Relaxed point defects in ZrGeO4 (P-421m)

Each is one defect in a periodic cell, named by the atoms that it adds and removes. Nearby atoms may have rearranged, and its site needn't be the most stable one. Unless it was free, the lattice is the bulk crystal's, which may come from another functional.

O in place of one Ge atom (Ge15O65Zr16, charge -3, atomic moments summing to 0.9 μB), loosely relaxed in r2SCAN:
96
Lattice="0 9.2583 -6.1824 9.2583 0 -6.1824 -9.2583 0 -6.1824" pbc="T T T"
O -0.867 7.775 -16.29
Ge 2.384 9.037 -16.181
Ge -2.285 9.112 -16.185
O -1.449 5.609 -14.799
O 1.364 8.364 -14.769
Ge -0.024 7.021 -14.747
O -3.192 8.345 -14.733
O -5.624 7.764 -13.415
O -0.887 7.972 -13.386
O -4.009 6.024 -13.263
O 3.787 7.799 -13.261
O -0.858 3.272 -13.176
Zr 2.044 4.581 -13.169
O 0.718 6.146 -13.214
Zr 7.017 9.133 -13.168
Zr -2.29 4.741 -13.133
Zr 4.559 6.94 -11.563
Zr -0.218 7.31 -11.571
Zr -4.733 7.392 -11.62
O -1.643 0.944 -11.509
O -3.401 3.927 -11.536
O 3.144 5.48 -11.54
O -1.602 5.736 -11.489
O -7.45 7.877 -11.487
O -3.025 8.427 -11.502
O 1.394 3.792 -11.399
O 1.52 8.358 -11.399
O 6.052 8.378 -11.44
O -5.936 5.58 -11.315
Zr -0.101 2.321 -11.218
O 1.317 0.93 -10.86
O -1.257 3.489 -10.201
Ge 2.259 4.794 -10.089
O -5.654 3.196 -9.987
O 3.626 3.172 -9.966
Ge 6.867 4.588 -9.974
Ge -2.464 4.787 -10.032
O 5.582 6.032 -9.964
O 0.857 6.064 -10.028
O -3.764 1.38 -9.864
Ge -6.854 4.641 -9.947
O -3.713 6.122 -9.943
O 3.708 7.901 -9.936
O -8.279 5.988 -9.786
O -5.527 7.799 -9.773
O -0.971 7.855 -9.766
O 0.738 2.718 -8.991
O -1.288 0.867 -8.904
O 3.257 5.56 -8.751
O 3.221 0.921 -8.697
Ge 4.624 2.299 -8.58
O -7.935 3.706 -8.648
O -3.438 3.753 -8.627
O 1.433 3.803 -8.648
Ge 4.714 7.057 -8.573
O -3.243 8.32 -8.575
O 1.349 8.336 -8.552
O -6.072 0.904 -8.501
Ge -4.77 2.293 -8.542
O 5.931 3.701 -8.546
O -5.992 5.491 -8.477
O -1.38 5.52 -8.491
Ge -4.597 6.856 -8.476
Ge 0.035 6.87 -8.533
O 0.977 5.947 -7.2
Zr -1.972 0.554 -7.094
O 5.435 1.379 -7.137
O -8.479 1.536 -7.07
O -3.763 1.533 -7.12
O 3.655 3.068 -7.103
Zr 2.383 0.149 -6.968
O -5.667 3.084 -7.042
Zr -2.375 4.412 -7.028
O -3.712 6.069 -7.034
O -0.706 7.759 -6.967
Zr 2.78 4.87 -6.922
Zr -7.171 0.031 -6.818
O 0.872 1.322 -6.741
O -1.349 2.705 -6.744
O -5.604 0.333 -5.375
Zr 4.813 2.197 -5.355
Zr -4.74 2.261 -5.366
Zr 0.176 6.561 -5.384
Zr 0.102 2.437 -5.34
O 1.417 4.076 -5.324
O -1.413 5.291 -5.284
O 3.226 0.841 -5.199
O -3.352 3.794 -5.217
O -1.17 0.651 -5.139
Ge -2.303 0.012 -3.786
O -3.626 1.388 -3.78
Ge 2.296 0.015 -3.738
O 0.953 1.432 -3.707
O -1.027 3.217 -3.684
O -1.388 0.934 -2.348
Ge -0.079 2.331 -2.309

Zr in place of one O atom (Ge16O63Zr17, charge +2), loosely relaxed in r2SCAN:
96
Lattice="0 9.2583 -6.1824 9.2583 0 -6.1824 -9.2583 0 -6.1824" pbc="T T T"
O -0.969 7.785 -16.222
Ge -2.351 9.213 -16.203
Ge 2.392 9.23 -16.242
O 1.13 8.654 -14.958
Ge -0.053 6.936 -14.806
O -1.332 5.525 -14.681
O -3.181 8.405 -14.669
O 1.274 6.552 -13.433
O -5.695 7.693 -13.362
O -1.097 3.033 -13.323
Zr -2.532 4.605 -13.198
Zr 2.475 4.601 -13.178
O -3.974 6.09 -13.153
O -0.854 7.648 -13.245
O 3.838 7.777 -13.218
Zr 2.118 8.781 -13.113
O 0.852 4.395 -11.906
Zr 0.149 6.504 -11.661
Zr -0.121 2.538 -11.589
O -3.382 3.8 -11.491
O -1.64 5.585 -11.505
Zr 4.733 6.884 -11.485
Zr -4.753 7.404 -11.537
O -7.662 8.197 -11.489
O 6.133 8.379 -11.5
O -3.169 8.637 -11.546
O -1.474 0.945 -11.418
O 3.244 5.344 -11.378
O 1.469 8.137 -11.285
O -5.959 5.688 -11.217
O 1.181 1.351 -10.489
O -1.016 7.996 -10.181
O 3.791 2.99 -10.067
Ge -2.577 4.755 -10.088
O -3.756 1.336 -10.02
O -1.04 3.529 -10.032
Ge 6.981 4.631 -9.95
O -3.71 6.209 -10.002
O 3.772 7.937 -9.967
Ge 2.336 9.237 -9.994
O -5.636 3.188 -9.879
Ge 2.674 4.446 -9.869
Ge -6.92 4.658 -9.936
O -8.313 6.007 -9.934
O 5.711 6.091 -9.879
O 0.643 6.081 -9.684
O -5.567 7.928 -9.734
O -1.276 0.852 -8.789
O -3.366 3.733 -8.732
O 3.494 5.625 -8.707
Ge -0.177 7.38 -8.733
Ge 0.446 1.569 -8.643
Ge -4.633 2.25 -8.567
O 5.928 3.7 -8.642
Zr 0.15 4.332 -8.576
O -5.913 5.525 -8.588
O 1.345 8.413 -8.616
O -5.97 0.883 -8.547
O 3.022 0.95 -8.501
Ge 4.498 2.213 -8.521
O -7.895 3.758 -8.544
O -1.53 5.55 -8.52
Ge -4.538 6.95 -8.502
Ge 4.744 7.085 -8.536
O -3.15 8.291 -8.503
O -3.432 1.623 -7.238
O 3.635 3.226 -7.175
O 5.403 1.481 -7.052
O -8.378 1.605 -7.08
O 0.946 5.692 -7.085
O -3.794 6.004 -7.061
O -0.724 7.873 -7.097
Zr -7.081 0.065 -6.954
Zr 6.977 0.189 -6.967
O -5.403 3.048 -6.977
O -0.751 3.417 -6.969
Zr -2.589 4.363 -6.958
Zr -1.858 0.138 -6.935
O 0.358 0.904 -6.777
Zr 2.885 5.09 -6.848
O -5.733 0.473 -5.353
O 2.978 0.799 -5.376
Zr -4.246 1.967 -5.381
Zr -0.002 6.779 -5.438
Zr 4.417 2.27 -5.348
Zr 0.149 2.428 -5.339
O 1.685 3.806 -5.299
O -1.524 5.459 -5.289
O -1.709 1.236 -5.18
O -3.235 3.74 -5.147
Ge -2.299 0.053 -3.783
O -0.871 3.318 -3.755
O 0.963 1.412 -3.743
O -3.741 1.24 -3.553
O -1.299 0.914 -2.44
Ge 0.001 2.378 -2.373

Zr in place of one O atom (Ge16O63Zr17, charge +4), loosely relaxed in r2SCAN:
96
Lattice="0 9.2583 -6.1824 9.2583 0 -6.1824 -9.2583 0 -6.1824" pbc="T T T"
O -0.915 7.876 -16.196
Ge -2.334 9.199 -16.198
O -3.366 8.333 -14.91
O -1.254 5.48 -14.793
O 1.356 8.35 -14.781
Ge 0.021 6.994 -14.729
O -1.118 7.698 -13.411
O -5.452 8.019 -13.351
Zr 2.055 4.628 -13.247
O -3.77 6.271 -13.235
O 0.88 6.259 -13.201
O 3.741 7.601 -13.207
Zr 6.778 9.068 -13.227
Zr -2.606 9.173 -13.196
Zr 2.415 9.183 -13.22
Zr -2.32 4.988 -13.128
O 0.7 3.622 -11.974
O 3.624 4.897 -11.765
Zr 4.848 6.673 -11.627
Zr -4.915 7.106 -11.615
O -1.61 0.816 -11.518
Zr 0.138 1.662 -11.486
O -3.143 3.862 -11.468
O -6.317 5.61 -11.543
O -1.217 5.594 -11.543
Zr -0.323 7.502 -11.539
O 1.451 8.419 -11.495
O -7.879 8.76 -11.54
O 6.036 8.321 -11.449
O -3.263 8.371 -11.398
Zr 0.127 4.572 -10.223
O -5.576 3.305 -10.059
O 3.645 7.653 -10.124
Ge 2.436 9.13 -10.098
O -3.624 1.462 -9.954
O -0.903 2.812 -10.004
Ge -6.99 4.6 -10.044
Ge 7.044 4.579 -9.95
Ge 2.789 4.714 -10.037
O -3.923 6.073 -10.027
Ge 2.407 0.074 -9.939
Ge -2.966 4.592 -9.851
O 5.579 5.92 -9.861
O -8.276 6.047 -9.901
O 0.731 6.477 -9.919
O -5.713 7.863 -9.913
O 1.101 1.38 -9.769
O 3.863 3.252 -9.806
O -1.117 7.998 -9.706
O -1.515 5.18 -8.958
O -5.889 0.876 -8.861
O -8.013 3.665 -8.696
O -3.467 8.395 -8.666
O -1.425 0.75 -8.553
Ge -4.704 2.295 -8.617
O -6.041 5.463 -8.593
Ge -4.744 6.915 -8.559
Ge 4.592 6.991 -8.615
O 3.407 0.901 -8.541
Ge -0.119 2.076 -8.473
Ge 4.798 2.318 -8.529
O 6.188 3.691 -8.458
O 3.31 5.632 -8.464
Ge 0.158 7.391 -8.462
O 1.558 8.509 -8.524
O -3.526 3.714 -8.393
O 0.994 3.651 -8.443
O -8.501 1.48 -7.252
O -5.922 2.754 -7.183
O 0.605 6.024 -7.208
O -3.513 6.186 -7.248
O 0.877 1.353 -7.084
O -3.899 1.463 -7.075
O 5.578 1.477 -7.088
O -1.088 2.943 -7.072
O 3.771 3.178 -7.108
Zr 2.214 4.492 -7.051
Zr -6.663 0.473 -7.049
Zr -1.99 4.744 -6.98
O -0.777 7.972 -7.005
Zr -0.015 2.174 -5.451
Zr -4.675 2.653 -5.47
Zr 4.674 2.256 -5.413
O -1.301 0.5 -5.34
O 3.277 0.783 -5.329
O 1.372 3.746 -5.31
O -3.072 3.89 -5.322
Zr 0.214 6.971 -5.345
O -5.999 0.997 -5.16
O -1.373 5.566 -5.223
O 1.006 1.29 -3.897
O -3.618 1.52 -3.873
Ge -2.445 0.087 -3.803
O -0.959 3.136 -3.84
Ge 0.058 2.128 -2.611
O -1.431 1.003 -2.369

Zr in place of one O atom (Ge16O63Zr17, charge +6), loosely relaxed in r2SCAN:
96
Lattice="0 9.2583 -6.1824 9.2583 0 -6.1824 -9.2583 0 -6.1824" pbc="T T T"
O -0.929 7.914 -16.173
Ge -2.402 9.238 -16.232
O -3.334 8.248 -14.997
O -1.321 5.531 -14.893
Ge 0.074 6.988 -14.77
O 1.362 8.37 -14.734
O -1.071 7.674 -13.432
O 0.836 6.178 -13.265
O 3.653 7.726 -13.307
O -5.383 8.059 -13.285
Zr 2.111 4.596 -13.212
Zr -2.204 5.046 -13.159
O -3.606 6.422 -13.239
Zr -2.697 8.894 -13.173
Zr 6.817 9.122 -13.239
O 0.707 3.656 -11.931
O -6.221 5.394 -11.573
Zr -4.923 6.943 -11.601
Zr 4.493 6.984 -11.619
Zr -0.188 7.495 -11.604
O -1.545 0.793 -11.513
Zr 0.191 1.694 -11.461
O -3.112 3.889 -11.507
O -1.208 5.626 -11.511
O 6.013 8.306 -11.473
O 1.57 8.392 -11.538
O -7.98 8.791 -11.539
O 3.048 5.311 -11.437
O -3.323 8.319 -11.32
Zr 0.127 4.614 -10.233
O -3.67 1.436 -10.005
O -5.558 3.314 -9.998
Ge 6.99 4.537 -9.967
Ge -7.026 4.565 -10.033
O 5.235 5.751 -9.966
O -3.941 6.02 -9.984
O -8.274 6.05 -9.992
O -5.745 7.804 -9.97
O 3.586 7.816 -9.957
Ge -2.408 9.212 -9.96
Ge 2.366 0.001 -9.935
O -0.844 2.844 -9.926
O 4.066 3.207 -9.942
Ge -2.911 4.584 -9.877
O 0.845 6.455 -9.949
Ge 3.314 4.779 -9.753
O -1.035 7.97 -9.79
O 1.075 1.366 -9.697
O 1.738 4.042 -9.086
O -1.505 5.262 -8.961
O -6.01 1.002 -8.807
O -7.974 3.628 -8.667
O 3.421 0.905 -8.639
Ge -4.692 2.311 -8.606
O -6.096 5.478 -8.598
Ge -4.796 6.891 -8.555
Ge 4.576 7.061 -8.567
O -3.431 8.284 -8.615
O -1.566 0.723 -8.495
Ge -0.24 1.902 -8.469
Ge 4.816 2.275 -8.518
Ge 0.179 7.316 -8.491
O 1.47 8.562 -8.495
O -3.39 3.628 -8.429
O 6.158 3.709 -8.436
O 3.378 5.717 -8.234
O -0.666 3.304 -7.274
O -3.9 1.295 -7.177
O -8.459 1.525 -7.218
O 3.687 3.118 -7.182
O 0.786 6.06 -7.194
O 5.533 1.452 -7.053
O -5.717 2.924 -7.056
O -3.789 6.055 -7.134
O -0.998 7.628 -7.109
Zr 2.428 0.168 -7.039
Zr -6.684 0.402 -7.017
O 0.808 1.425 -7.04
Zr 2.044 4.415 -7.019
Zr -2.146 4.874 -7.005
Zr -4.451 2.287 -5.47
Zr -0.326 2.326 -5.459
O -1.397 0.521 -5.407
Zr 4.627 2.385 -5.423
O -2.839 3.587 -5.392
O 3.288 0.834 -5.299
O 1.292 3.694 -5.264
Zr 0.066 7.021 -5.347
O -1.454 5.534 -5.205
O -6.035 0.942 -5.143
O 0.91 1.289 -4.002
Ge 2.334 0.011 -3.9
O -3.548 1.398 -3.774
O -0.968 3.128 -3.693
Ge 0.115 2.096 -2.603
O -1.356 0.912 -2.321

Zr in place of one O atom (Ge16O63Zr17, charge -4), loosely relaxed in r2SCAN:
96
Lattice="0 9.2583 -6.1824 9.2583 0 -6.1824 -9.2583 0 -6.1824" pbc="T T T"
O -0.861 7.805 -16.202
Ge -2.265 9.148 -16.171
Ge 2.461 9.092 -16.185
O -1.418 5.598 -14.825
Ge 0.034 6.886 -14.783
O 1.448 8.175 -14.824
O -3.116 8.34 -14.717
O -5.599 7.875 -13.431
O 0.896 6.009 -13.295
O -0.842 7.691 -13.348
O 3.72 7.891 -13.305
O -0.915 3.225 -13.242
Zr -2.332 4.76 -13.186
O -3.797 6.225 -13.196
Zr 2.482 4.607 -13.121
Zr -7.306 9.147 -13.069
Zr 7.23 9.239 -13.142
O 1.518 3.642 -11.648
O -3.374 3.885 -11.57
Zr 0.113 6.892 -11.602
Zr -4.89 7.26 -11.636
O -3.323 8.657 -11.551
O -1.602 5.7 -11.516
Zr 4.407 7.16 -11.535
O 6.154 8.33 -11.521
O -1.65 1.037 -11.391
Zr -0.049 2.401 -11.446
O -5.994 5.481 -11.385
O -7.222 7.851 -11.414
O 1.706 8.2 -11.395
O 3.141 5.51 -11.336
O 1.051 0.94 -10.433
O -0.973 8.231 -10.444
O -1.119 3.625 -10.199
Ge -2.588 4.782 -10.11
O 3.823 3.052 -10.036
O -5.588 3.152 -9.989
Ge -6.869 4.565 -9.958
Ge 6.877 4.708 -10.014
O 5.579 6.11 -10.015
O -3.778 6.174 -10.024
O -3.758 1.243 -9.936
Ge 2.561 4.386 -9.926
O -8.338 5.892 -9.907
O 3.798 8.077 -9.874
O 0.503 6.083 -9.795
O -5.367 7.982 -9.787
O -3.418 3.645 -8.811
O -1.228 0.862 -8.743
Ge 0.638 1.671 -8.678
Ge -0.307 7.435 -8.716
O 1.367 8.424 -8.709
O 3.211 0.938 -8.611
Ge -4.692 2.224 -8.586
O 5.961 3.745 -8.574
Zr 0.066 4.316 -8.608
O -5.956 5.561 -8.608
O 3.453 5.635 -8.611
Ge 4.74 7.053 -8.553
O -6.102 0.999 -8.489
Ge 4.654 2.288 -8.514
O -7.787 3.675 -8.514
O -1.743 5.432 -8.533
Ge -4.568 6.978 -8.496
O -3.087 8.259 -8.518
O -3.542 1.503 -7.272
O 5.593 1.401 -7.094
O -8.45 1.544 -7.083
O 3.748 3.074 -7.116
O -1.004 3.337 -7.052
O 0.795 5.788 -7.124
Zr 2.06 0.139 -7.031
O -5.188 3.229 -6.997
Zr -2.797 4.369 -7.021
Zr 2.609 4.758 -6.973
O -3.898 6.079 -7.009
Zr -1.891 0.165 -6.937
O 0.132 0.756 -6.372
O -0.129 8.471 -6.396
O -5.917 0.655 -5.373
Zr -4.288 1.905 -5.406
Zr 4.769 2.175 -5.381
Zr -0.059 2.53 -5.401
O -1.527 5.452 -5.359
Zr 0.093 6.702 -5.407
O 3.078 0.958 -5.321
O 1.513 3.803 -5.252
O -1.975 1.367 -5.202
O -3.263 3.721 -5.14
Ge -2.369 0.08 -3.821
Ge 2.309 0.143 -3.793
O 0.893 1.463 -3.78
O -0.915 3.351 -3.69
O -3.764 1.249 -3.557
O -1.333 0.946 -2.444
Ge 0.025 2.418 -2.348

Zr in place of one O atom (Ge16O63Zr17, charge +1, atomic moments summing to 0.6 μB), loosely relaxed in r2SCAN:
96
Lattice="0 9.2583 -6.1824 9.2583 0 -6.1824 -9.2583 0 -6.1824" pbc="T T T"
O -0.98 7.792 -16.177
Ge -2.382 9.243 -16.195
O 1.128 8.802 -14.971
Ge -0.111 6.887 -14.782
O -1.344 5.486 -14.677
O -3.209 8.404 -14.685
O 1.266 6.609 -13.46
O -5.721 7.648 -13.364
O -1.102 3.017 -13.314
Zr -2.558 4.566 -13.168
Zr 2.483 4.606 -13.197
O -3.895 6.133 -13.18
O -0.892 7.628 -13.241
O 3.827 7.775 -13.217
Zr 2.124 8.797 -13.111
O 0.829 4.436 -11.986
Zr 0.134 6.502 -11.653
Zr -0.078 2.559 -11.575
Zr -4.761 7.361 -11.551
O -3.382 3.801 -11.452
O -1.651 5.586 -11.511
Zr 4.724 6.904 -11.483
O -7.651 8.209 -11.474
O 6.135 8.395 -11.497
O -3.153 8.569 -11.522
O -1.442 0.95 -11.395
O 3.255 5.343 -11.413
O -5.976 5.643 -11.261
O 1.468 8.13 -11.293
O 1.272 1.395 -10.574
Ge 2.44 0.014 -10.073
O 3.829 2.978 -10.071
Ge -2.55 4.758 -10.067
O -0.994 7.961 -10.122
O -3.773 1.348 -10.031
O -1.045 3.545 -10.047
Ge 6.983 4.629 -9.956
O -3.714 6.195 -9.987
O 3.759 7.929 -9.966
Ge 2.305 9.224 -9.99
O -5.645 3.186 -9.86
Ge 2.672 4.404 -9.903
Ge -6.926 4.672 -9.947
O -8.319 6.032 -9.917
O 5.714 6.092 -9.897
O 0.677 6.047 -9.711
O -5.578 7.914 -9.74
O -1.312 0.857 -8.769
O -3.354 3.736 -8.701
O 5.954 3.7 -8.656
O 3.499 5.589 -8.73
Ge -0.177 7.273 -8.664
O -5.981 0.87 -8.555
Ge 0.449 1.486 -8.636
Ge -4.636 2.241 -8.563
O -7.9 3.768 -8.559
Zr 0.228 4.284 -8.568
O -5.909 5.532 -8.59
O 1.329 8.39 -8.601
O 3.094 0.949 -8.494
Ge 4.531 2.211 -8.514
O -1.49 5.596 -8.498
Ge -4.529 6.968 -8.499
Ge 4.736 7.063 -8.537
O -3.15 8.3 -8.479
O -3.472 1.573 -7.235
O 3.724 3.256 -7.159
O -8.379 1.604 -7.098
O 0.86 5.848 -7.102
O -3.788 6.027 -7.056
O -0.741 7.924 -7.068
Zr -7.089 0.058 -6.958
O 5.428 1.498 -7.028
O -5.419 3.036 -6.976
O -0.774 3.384 -6.973
Zr -2.547 4.42 -6.966
Zr -1.889 0.119 -6.927
Zr 7.009 0.226 -6.949
Zr 2.77 5.084 -6.914
O 0.322 0.855 -6.732
O -5.69 0.447 -5.382
O 2.965 0.802 -5.375
Zr -4.222 1.968 -5.373
Zr 4.37 2.315 -5.361
Zr 0.133 2.42 -5.357
Zr -0.007 6.831 -5.412
O 1.648 3.819 -5.306
O -1.495 5.462 -5.275
O -1.746 1.225 -5.176
O -3.217 3.754 -5.177
Ge -2.294 0.013 -3.77
O 0.956 1.407 -3.75
O -0.875 3.313 -3.761
O -3.726 1.227 -3.554
O -1.306 0.922 -2.448
Ge -0.006 2.377 -2.377

Zr in place of one O atom (Ge16O63Zr17, charge +5, atomic moments summing to 0.8 μB), loosely relaxed in r2SCAN:
96
Lattice="0 9.2583 -6.1824 9.2583 0 -6.1824 -9.2583 0 -6.1824" pbc="T T T"
O -0.89 7.881 -16.204
Ge -2.332 9.161 -16.206
O -3.376 8.308 -14.946
O -1.259 5.473 -14.808
Ge 0.015 7.003 -14.728
O 1.34 8.379 -14.707
O -1.167 7.665 -13.42
O -5.385 8.096 -13.341
Zr 2.043 4.632 -13.24
Zr -2.331 5.017 -13.15
O -3.785 6.304 -13.227
O 0.867 6.255 -13.191
O 3.751 7.611 -13.193
Zr 6.795 9.019 -13.221
Zr -2.731 9.077 -13.175
Zr 2.486 9.226 -13.216
O 0.725 3.617 -11.927
O 3.545 4.866 -11.743
O -1.222 5.623 -11.581
O -6.432 5.661 -11.576
Zr 4.84 6.623 -11.618
Zr -4.969 7.097 -11.615
Zr -0.304 7.515 -11.583
O -1.621 0.834 -11.502
Zr 0.154 1.643 -11.482
O -3.107 3.857 -11.456
O 6.038 8.288 -11.452
O 1.446 8.47 -11.52
O -7.879 8.762 -11.532
O -3.303 8.359 -11.347
Zr 0.012 4.6 -10.279
O -5.539 3.336 -10.06
O 3.631 7.643 -10.127
Ge 2.44 9.127 -10.097
Ge -7.003 4.597 -10.02
Ge 7.047 4.577 -9.962
O -3.991 6.067 -10.032
O 0.78 6.434 -9.953
Ge 2.408 0.075 -9.93
O -3.611 1.452 -9.923
O -0.843 2.793 -9.928
Ge 2.812 4.721 -9.855
O -8.277 6.056 -9.871
O -5.739 7.861 -9.901
O 3.897 3.284 -9.794
Ge -3.074 4.575 -9.828
O 5.526 5.885 -9.841
O 1.082 1.343 -9.743
O -1.088 7.985 -9.732
O -1.585 5.19 -9.024
O -5.902 0.882 -8.859
O 1.398 3.866 -8.82
O -8.032 3.655 -8.679
O -3.457 8.391 -8.677
O 3.431 0.916 -8.575
Ge -4.705 2.288 -8.605
O -6.054 5.469 -8.579
Ge 4.57 7.002 -8.617
O -1.469 0.692 -8.495
Ge -0.166 1.929 -8.472
Ge 4.827 2.311 -8.533
O 6.205 3.676 -8.457
Ge -4.754 6.931 -8.548
Ge 0.168 7.36 -8.488
O 1.577 8.476 -8.515
O 3.272 5.68 -8.359
O -3.525 3.697 -8.345
O -3.504 6.202 -7.25
O -8.524 1.481 -7.249
O -5.931 2.75 -7.186
O -0.891 3.066 -7.16
O 0.455 5.91 -7.234
O 5.575 1.44 -7.094
O -3.895 1.465 -7.06
O 1.012 1.531 -7.119
O 3.791 3.181 -7.09
Zr -6.675 0.497 -7.044
Zr 2.173 4.386 -6.999
Zr -1.937 4.794 -6.996
O -0.731 7.986 -7.013
Zr -4.686 2.677 -5.478
O -1.322 0.476 -5.395
Zr -0.024 2.123 -5.441
Zr 4.734 2.236 -5.404
O -3.069 3.928 -5.362
Zr 0.249 6.94 -5.359
O 3.298 0.797 -5.309
O 1.364 3.714 -5.253
O -6.038 1.038 -5.153
O -1.369 5.589 -5.202
O 0.994 1.271 -3.883
O -3.616 1.533 -3.899
O -0.97 3.128 -3.875
Ge -2.446 0.09 -3.801
Ge 0.04 2.128 -2.613
O -1.441 0.991 -2.386

Zr in place of one O atom (Ge16O63Zr17, charge -3, atomic moments summing to 0.6 μB), loosely relaxed in r2SCAN:
96
Lattice="0 9.2583 -6.1824 9.2583 0 -6.1824 -9.2583 0 -6.1824" pbc="T T T"
O -0.859 7.8 -16.204
Ge -2.261 9.145 -16.174
Ge 2.464 9.094 -16.184
O -1.419 5.595 -14.827
Ge 0.028 6.882 -14.783
O 1.425 8.208 -14.809
O -3.111 8.35 -14.711
O -5.619 7.845 -13.428
O 0.898 6.013 -13.303
O -0.848 7.691 -13.35
O 3.716 7.871 -13.304
O -0.919 3.224 -13.241
Zr -2.334 4.761 -13.187
O -3.823 6.21 -13.196
Zr 2.486 4.608 -13.129
Zr -7.308 9.139 -13.071
Zr 7.226 9.235 -13.141
O 1.503 3.665 -11.637
O -3.381 3.884 -11.574
Zr 0.105 6.889 -11.609
Zr -4.877 7.287 -11.626
O -3.317 8.665 -11.553
Zr -0.054 2.409 -11.458
O -1.61 5.704 -11.519
Zr 4.415 7.154 -11.534
O 6.153 8.333 -11.518
O -1.658 1.042 -11.388
O -5.984 5.496 -11.371
O -7.233 7.857 -11.406
O 1.712 8.191 -11.398
O 3.152 5.503 -11.346
O 1.048 0.95 -10.41
O -0.975 8.238 -10.446
O -1.123 3.637 -10.199
Ge -2.597 4.782 -10.113
O 3.814 3.043 -10.042
O -5.603 3.148 -10.002
Ge -6.878 4.553 -9.971
Ge 6.866 4.711 -10.01
O 5.588 6.118 -10.013
O -3.774 6.18 -10.026
O -3.756 1.25 -9.927
Ge 2.569 4.389 -9.939
O -8.329 5.891 -9.909
O 3.803 8.073 -9.873
O 0.507 6.09 -9.802
O -5.375 7.974 -9.775
O -3.425 3.655 -8.809
O -1.211 0.859 -8.745
Ge 0.587 1.688 -8.715
Ge -0.308 7.454 -8.731
O 1.366 8.426 -8.715
O 3.203 0.924 -8.601
Ge -4.697 2.23 -8.584
O 5.944 3.75 -8.571
Zr 0.066 4.341 -8.625
O -5.963 5.546 -8.623
O 3.465 5.632 -8.639
Ge 4.748 7.061 -8.555
O -6.094 0.989 -8.486
Ge 4.64 2.29 -8.514
O -7.794 3.676 -8.526
O -1.735 5.43 -8.534
Ge -4.569 6.963 -8.495
O -3.091 8.257 -8.511
O -3.518 1.529 -7.27
O 5.58 1.408 -7.102
O -8.443 1.546 -7.075
O 3.703 3.066 -7.12
O -0.933 3.346 -7.053
O 0.835 5.778 -7.122
Zr 2.073 0.117 -7.016
O -5.213 3.211 -6.997
Zr -2.769 4.36 -7.02
Zr 2.67 4.816 -6.97
O -3.905 6.051 -7.014
Zr -1.886 0.166 -6.929
O 0.145 0.757 -6.368
O -0.134 8.466 -6.397
O -5.914 0.639 -5.371
Zr -4.291 1.906 -5.406
Zr 4.784 2.163 -5.38
O -1.522 5.443 -5.357
Zr 0.093 6.697 -5.413
O 3.092 0.938 -5.322
Zr -0.081 2.512 -5.35
O 1.5 3.803 -5.281
O -1.972 1.369 -5.196
O -3.258 3.719 -5.142
Ge -2.374 0.083 -3.81
Ge 2.322 0.135 -3.791
O 0.904 1.464 -3.774
O -0.927 3.341 -3.671
O -3.77 1.251 -3.555
O -1.33 0.944 -2.437
Ge 0.027 2.415 -2.335

Ge in place of one O atom (Ge17O63Zr16, charge +2), loosely relaxed in r2SCAN:
96
Lattice="0 9.2583 -6.1824 9.2583 0 -6.1824 -9.2583 0 -6.1824" pbc="T T T"
Ge 2.355 9.136 -16.265
O -0.995 7.832 -16.165
Ge -2.388 9.248 -16.184
O 1.219 8.404 -14.985
Ge -0.025 6.88 -14.796
O -1.381 5.558 -14.709
O -3.167 8.366 -14.697
O 1.151 6.32 -13.405
O -5.62 7.74 -13.354
O -1.046 3.126 -13.331
O 3.731 7.86 -13.283
Zr 2.443 4.487 -13.186
O -3.932 6.089 -13.216
O -0.785 7.673 -13.238
Zr -2.509 4.65 -13.116
Zr 1.949 8.915 -13.141
O 0.978 4.29 -11.723
Zr -0.167 2.511 -11.624
Zr 0.137 6.522 -11.624
Zr -4.695 7.379 -11.552
Zr 4.551 7.054 -11.539
O -7.718 8.322 -11.533
O -3.011 8.426 -11.48
O 6.07 8.416 -11.467
O -1.419 0.874 -11.417
O -3.319 3.778 -11.431
O -1.566 5.478 -11.438
O 3.184 5.455 -11.431
O -5.989 5.664 -11.298
O 1.486 8.139 -11.323
O 1.408 1.522 -10.594
O -3.758 1.377 -10.029
O 3.803 2.856 -9.992
Ge -6.928 4.667 -9.957
Ge -2.497 4.72 -9.972
Ge 6.949 4.699 -9.981
Ge 2.296 4.892 -9.962
O -8.315 5.976 -9.982
O -3.736 6.115 -9.97
O 5.624 6.092 -9.966
O -0.876 7.869 -10.009
Ge 2.248 9.222 -9.974
O -5.597 3.246 -9.869
O -1.018 3.342 -9.919
O 3.722 7.948 -9.914
Ge -2.206 9.174 -9.918
O 0.886 6.023 -9.783
O -5.572 7.889 -9.768
Ge 2.053 2.585 -9.207
O -5.995 0.93 -8.656
O -1.356 0.929 -8.739
O 3.366 5.645 -8.687
O -7.903 3.723 -8.587
O -3.306 3.717 -8.563
O 5.982 3.757 -8.634
O -5.957 5.511 -8.564
O -1.457 5.626 -8.582
Ge 4.742 7.064 -8.561
O 2.873 1.018 -8.546
Ge -4.576 2.267 -8.546
Ge 4.815 2.346 -8.523
Ge -0.301 2.388 -8.489
Ge -4.605 6.924 -8.509
Ge -0.04 7.038 -8.537
O -3.188 8.257 -8.504
O 1.357 8.383 -8.52
O 3.613 3.218 -7.259
O -3.566 1.398 -7.212
O -8.389 1.602 -7.091
O 0.873 5.993 -7.123
O -0.862 7.813 -7.067
Zr 6.951 0.074 -6.965
Zr -6.898 0.206 -6.988
O 5.468 1.545 -7.017
O -5.484 2.914 -6.957
O -0.9 3.22 -7.018
Zr -2.346 4.729 -6.97
O -3.864 6.06 -7.032
Zr -1.867 0.099 -6.91
Zr 2.657 5.075 -6.874
O 0.303 0.966 -6.755
O 2.97 0.812 -5.358
Zr -4.15 1.994 -5.36
Zr 4.354 2.312 -5.359
Zr -0.012 6.977 -5.38
O -5.63 0.384 -5.315
Zr 0.084 2.428 -5.311
O 1.659 3.791 -5.344
O -1.42 5.463 -5.262
O -3.195 3.78 -5.215
O -1.748 1.17 -5.146
O 0.909 1.375 -3.761
O -0.918 3.309 -3.737
O -3.656 1.192 -3.534
O -1.311 0.91 -2.381
Ge -0.029 2.347 -2.373
